Relaxed structures: R-3m Bi4Se3(0001) on I41/amd YSi2(103)

7 cells of Bi4Se3(0001) on 3 of YSi2(103), with [5-4-10] along [3-3-1]; the film is strained by +4.9% and −4.0% in the plane and +0.0% along its normal. The learned potential PET-MAD placed the film on the substrate, for up to three pairs of terminations. DFT then relaxed up to 6 Å on each side of the interface, with the rest of the substrate held and the rest of the film rigid, and the same atoms of each slab alone.

The interface (28 Bi, 21 Se, 48 Si and 24 Y atoms), relaxed in r2SCAN+rVV10:
121
Lattice="-5.9291 -9.4018 0 5.9291 -9.4018 0 0 0 38.4" pbc="T T F"
Si -0.007 -14.223 6.912
Si -1.983 -4.821 6.912
Si 1.97 -4.821 6.912
Si -3.953 -10.127 7.473
Si 0 -10.127 7.473
Si 3.953 -10.127 7.473
Y -3.957 -6.888 7.757
Y -0.004 -6.888 7.757
Y 3.949 -6.888 7.757
Si 0.002 -18.559 8.307
Si -1.975 -9.158 8.307
Si 1.978 -9.158 8.307
Y -1.982 -12.366 8.37
Y 1.97 -12.366 8.37
Y -0.006 -2.964 8.37
Si -0.003 -14.573 9.171
Si -1.979 -5.171 9.171
Si 1.974 -5.171 9.171
Si -0.005 -16.84 9.935
Si -1.982 -7.438 9.935
Si 1.971 -7.438 9.935
Si -0.003 -12.816 10.704
Y -3.955 -9.673 10.684
Y -0.003 -9.673 10.684
Y 3.95 -9.673 10.684
Si -1.979 -3.415 10.704
Si 1.974 -3.415 10.704
Si -1.979 -11.855 11.446
Si 1.974 -11.855 11.446
Si -0.002 -2.453 11.446
Y -1.978 -15.012 11.483
Y 1.974 -15.012 11.483
Y -0.002 -5.61 11.483
Si 0 -17.241 12.203
Si -1.976 -7.839 12.203
Si 1.976 -7.839 12.203
Si -1.976 -10.057 12.948
Si 1.976 -10.057 12.948
Si 0 -0.655 12.948
Si -0.004 -15.446 13.738
Y -3.955 -12.272 13.689
Y -0.008 -12.267 13.685
Y 3.956 -12.264 13.684
Si -1.982 -6.044 13.736
Si 1.967 -6.043 13.733
Y -0.014 -8.25 14.442
Si -1.98 -14.469 14.48
Si 1.97 -14.472 14.481
Y -3.954 -8.233 14.46
Y 3.946 -8.236 14.468
Si -0.007 -5.07 14.482
Si -1.996 -10.459 15.235
Si 1.964 -10.455 15.229
Si 0.005 -1.022 15.248
Si -1.979 -12.721 16.015
Si 1.986 -12.715 16.001
Si 0.024 -3.298 15.992
Y 1.976 -5.54 16.736
Y 0.011 -14.938 16.792
Si 1.972 -8.764 16.842
Si -1.97 -8.748 16.835
Y -1.96 -5.518 16.801
Si 0.011 -18.146 16.905
Y -0.004 -11.002 17.427
Y 3.965 -10.989 17.426
Y -3.933 -10.987 17.471
Si -3.935 -7.755 17.669
Si -0.002 -7.798 17.674
Si 3.93 -7.781 17.676
Si -0.019 -3.718 18.238
Si -1.931 -13.139 18.265
Si 1.953 -13.099 18.256
Bi -0.484 -15.763 20.227
Bi -2.185 -5.1 20.413
Bi -3.027 -9.242 20.451
Bi 1.193 -7.749 20.477
Bi 4.492 -10.515 20.605
Bi 1.98 -3.554 20.598
Bi 0.198 -11.688 20.685
Bi 0.384 -18.018 22.043
Bi 1.228 -14.112 22.115
Bi 3.047 -5.953 22.071
Bi -1.31 -7.412 22.162
Bi 2.063 -9.958 22.322
Bi -0.565 -3.401 22.318
Bi -2.209 -11.34 22.508
Se 2.997 -12.338 24.749
Se 0.487 -5.647 24.749
Se -1.211 -13.697 24.756
Se -4.652 -10.987 24.769
Se -0.372 -9.65 24.775
Se 3.864 -8.301 24.754
Se -3.755 -6.971 24.757
Bi -0.353 -15.962 26.277
Bi 0.495 -11.933 26.277
Bi 4.729 -10.59 26.277
Bi -2.894 -9.247 26.277
Bi 1.341 -7.904 26.277
Bi -2.047 -5.217 26.277
Bi 2.188 -3.874 26.277
Se 1.417 -14.213 28.079
Se -1.971 -11.527 28.079
Se 2.264 -10.184 28.079
Se -5.359 -8.84 28.079
Se -1.124 -7.497 28.079
Se 3.111 -6.154 28.079
Se -0.277 -3.468 28.079
Bi -1.046 -13.808 29.975
Bi 3.189 -12.465 29.975
Bi -4.434 -11.122 29.975
Bi -0.199 -9.779 29.975
Bi 4.036 -8.436 29.975
Bi -3.587 -7.093 29.975
Bi 0.648 -5.75 29.975
Se -0.169 -16.079 31.424
Se 0.678 -12.05 31.424
Se 4.913 -10.707 31.424
Se -2.71 -9.364 31.424
Se 1.525 -8.021 31.424
Se -1.863 -5.334 31.424
Se 2.372 -3.991 31.424

The strained slab of R-3m Bi4Se3(0001) alone (28 Bi and 21 Se atoms), relaxed in r2SCAN+rVV10:
49
Lattice="-5.9291 -9.4018 0 5.9291 -9.4018 0 0 0 24" pbc="T T F"
Bi -0.578 -15.79 6.559
Bi 0.269 -11.761 6.559
Bi 4.504 -10.417 6.559
Bi -3.119 -9.075 6.559
Bi 1.116 -7.731 6.559
Bi -2.272 -5.045 6.559
Bi 1.963 -3.702 6.559
Bi 0.336 -18.075 8.28
Bi 1.183 -14.046 8.281
Bi -2.205 -11.36 8.281
Bi 2.031 -10.017 8.281
Bi -1.358 -7.33 8.281
Bi 2.877 -5.987 8.28
Bi -0.511 -3.301 8.28
Se -1.224 -13.673 10.816
Se 3.011 -12.33 10.816
Se -4.612 -10.986 10.816
Se -0.377 -9.643 10.816
Se 3.858 -8.3 10.816
Se -3.765 -6.957 10.816
Se 0.47 -5.614 10.816
Bi -0.345 -15.95 12.329
Bi 0.502 -11.921 12.329
Bi 4.737 -10.578 12.329
Bi -2.886 -9.235 12.329
Bi 1.349 -7.891 12.329
Bi -2.039 -5.205 12.329
Bi 2.196 -3.862 12.329
Se 1.425 -14.201 14.131
Se -1.963 -11.514 14.131
Se 2.272 -10.171 14.131
Se -5.352 -8.828 14.131
Se -1.116 -7.485 14.131
Se 3.119 -6.142 14.131
Se -0.269 -3.456 14.131
Bi -1.039 -13.796 16.027
Bi 3.196 -12.453 16.027
Bi -4.427 -11.11 16.027
Bi -0.192 -9.767 16.027
Bi 4.043 -8.424 16.027
Bi -3.58 -7.081 16.027
Bi 0.655 -5.738 16.027
Se -0.161 -16.067 17.476
Se 0.686 -12.038 17.476
Se 4.92 -10.695 17.476
Se -2.702 -9.351 17.476
Se 1.533 -8.008 17.476
Se -1.855 -5.322 17.476
Se 2.38 -3.979 17.476

The interface (28 Bi, 21 Se, 48 Si and 24 Y atoms), relaxed in r2SCAN+rVV10:
121
Lattice="-5.9291 -9.4018 0 5.9291 -9.4018 0 0 0 38.4" pbc="T T F"
Si -0.007 -14.223 6.966
Si -1.983 -4.821 6.966
Si 1.97 -4.821 6.966
Si -3.953 -10.127 7.528
Si 0 -10.127 7.528
Si 3.953 -10.127 7.528
Y -3.957 -6.888 7.812
Y -0.004 -6.888 7.812
Y 3.949 -6.888 7.812
Si 0.002 -18.559 8.362
Y -1.982 -12.366 8.425
Y 1.97 -12.366 8.425
Si -1.975 -9.158 8.362
Si 1.978 -9.158 8.362
Y -0.006 -2.964 8.425
Si -0.003 -14.573 9.226
Si -1.979 -5.171 9.226
Si 1.974 -5.171 9.226
Si -0.005 -16.84 9.99
Si -1.982 -7.438 9.99
Si 1.971 -7.438 9.99
Y -3.955 -9.673 10.739
Y -0.003 -9.673 10.739
Y 3.95 -9.673 10.739
Si -0.003 -12.816 10.759
Si -1.979 -3.415 10.759
Si 1.974 -3.415 10.759
Y -1.978 -15.012 11.537
Y 1.974 -15.012 11.537
Si -1.979 -11.855 11.501
Si 1.974 -11.855 11.501
Y -0.002 -5.61 11.537
Si -0.002 -2.453 11.501
Si 0 -17.241 12.258
Si -1.976 -7.839 12.258
Si 1.976 -7.839 12.258
Si -1.976 -10.057 13.002
Si 1.976 -10.057 13.002
Si 0 -0.655 13.002
Y -3.952 -12.258 13.733
Y 0.003 -12.253 13.733
Y 3.954 -12.255 13.733
Si -0.001 -15.452 13.797
Si -1.982 -6.046 13.786
Si 1.979 -6.05 13.797
Si -1.975 -14.464 14.531
Si 1.972 -14.461 14.529
Y -3.963 -8.251 14.506
Y -0.005 -8.246 14.517
Y 3.953 -8.235 14.514
Si 0.003 -5.059 14.518
Si -1.983 -10.456 15.291
Si 1.989 -10.409 15.306
Si -0.008 -1.042 15.296
Si 2.015 -12.674 16.023
Si 0.004 -3.298 16.037
Si -1.962 -12.71 16.052
Y -1.967 -5.538 16.78
Si 0.017 -18.153 16.918
Y 0.037 -14.911 16.898
Si -1.981 -8.782 16.921
Y 1.982 -5.529 16.852
Si 1.987 -8.749 16.979
Y -3.952 -11.035 17.599
Y 0.031 -10.992 17.575
Y 3.993 -10.954 17.646
Si 3.973 -7.717 17.643
Si -3.947 -7.791 17.718
Si -0.025 -7.761 17.672
Si 2.009 -13.111 18.247
Si -1.948 -13.11 18.286
Si 0.005 -3.748 18.262
Se 4.621 -9.481 20.334
Se -0.242 -14.75 20.387
Se 1.416 -6.514 20.391
Se -3.866 -11.721 20.545
Se 0.381 -10.606 20.479
Se -2.761 -7.84 20.508
Se -2.006 -3.874 20.603
Bi 0.637 -16.907 21.9
Bi -2.815 -14.246 21.911
Bi 2.244 -8.828 21.862
Bi 1.345 -12.912 21.97
Bi -2.041 -10.116 22.033
Bi -1.059 -6.138 22.046
Bi -0.375 -2.076 22.085
Se 2.231 -15.216 23.716
Se 3.984 -7.084 23.654
Se -1.067 -12.476 23.812
Se 3.04 -11.114 23.811
Se -0.155 -8.434 23.821
Se 0.783 -4.425 23.807
Se -4.427 -9.762 23.889
Bi -0.175 -14.737 25.652
Bi -3.563 -12.051 25.652
Bi 0.672 -10.708 25.652
Bi 4.907 -9.365 25.652
Bi -2.716 -8.022 25.652
Bi 1.519 -6.679 25.652
Bi -1.869 -3.992 25.652
Se 0.746 -17.032 27.139
Se -2.642 -14.345 27.139
Se 1.593 -13.002 27.139
Se -1.795 -10.316 27.139
Se 2.44 -8.973 27.139
Se -0.948 -6.287 27.139
Se -0.101 -2.257 27.139
Bi -0.813 -12.623 29.704
Bi 3.422 -11.28 29.704
Bi -4.201 -9.937 29.704
Bi 0.034 -8.594 29.704
Bi 4.269 -7.25 29.704
Bi -3.354 -5.907 29.704
Bi 0.881 -4.564 29.704
Bi 0.107 -14.911 31.444
Bi -3.281 -12.225 31.444
Bi 0.954 -10.882 31.444
Bi 5.189 -9.539 31.444
Bi -2.434 -8.196 31.444
Bi 1.801 -6.853 31.444
Bi -1.587 -4.166 31.444

The strained slab of R-3m Bi4Se3(0001) alone (28 Bi and 21 Se atoms), relaxed in r2SCAN+rVV10:
49
Lattice="-5.9291 -9.4018 0 5.9291 -9.4018 0 0 0 24" pbc="T T F"
Se -0.305 -14.614 6.514
Se -3.693 -11.928 6.514
Se 0.542 -10.584 6.514
Se 4.777 -9.241 6.514
Se -2.847 -7.898 6.514
Se 1.389 -6.555 6.514
Se -1.999 -3.868 6.515
Bi 0.513 -16.87 7.978
Bi -2.875 -14.184 7.978
Bi 1.36 -12.841 7.977
Bi -2.028 -10.155 7.977
Bi 2.207 -8.811 7.978
Bi -1.181 -6.125 7.978
Bi -0.333 -2.096 7.978
Se -1.029 -12.458 9.865
Se 3.206 -11.115 9.864
Se -4.417 -9.772 9.864
Se -0.182 -8.429 9.864
Se 4.053 -7.086 9.865
Se -3.57 -5.743 9.865
Se 0.665 -4.399 9.864
Bi -0.164 -14.726 11.681
Bi -3.552 -12.04 11.681
Bi 0.683 -10.696 11.681
Bi 4.918 -9.353 11.681
Bi -2.705 -8.01 11.681
Bi 1.53 -6.667 11.681
Bi -1.858 -3.981 11.681
Se 0.757 -17.02 13.168
Se -2.631 -14.334 13.168
Se 1.604 -12.991 13.168
Se -1.784 -10.304 13.168
Se 2.451 -8.961 13.168
Se -0.937 -6.275 13.168
Se -0.09 -2.246 13.168
Bi -0.801 -12.611 15.734
Bi 3.434 -11.268 15.734
Bi -4.19 -9.925 15.734
Bi 0.046 -8.582 15.734
Bi 4.281 -7.239 15.734
Bi -3.342 -5.896 15.734
Bi 0.893 -4.553 15.734
Bi 0.118 -14.9 17.474
Bi -3.27 -12.214 17.474
Bi 0.965 -10.87 17.474
Bi 5.2 -9.527 17.474
Bi -2.423 -8.184 17.474
Bi 1.812 -6.841 17.474
Bi -1.576 -4.155 17.474
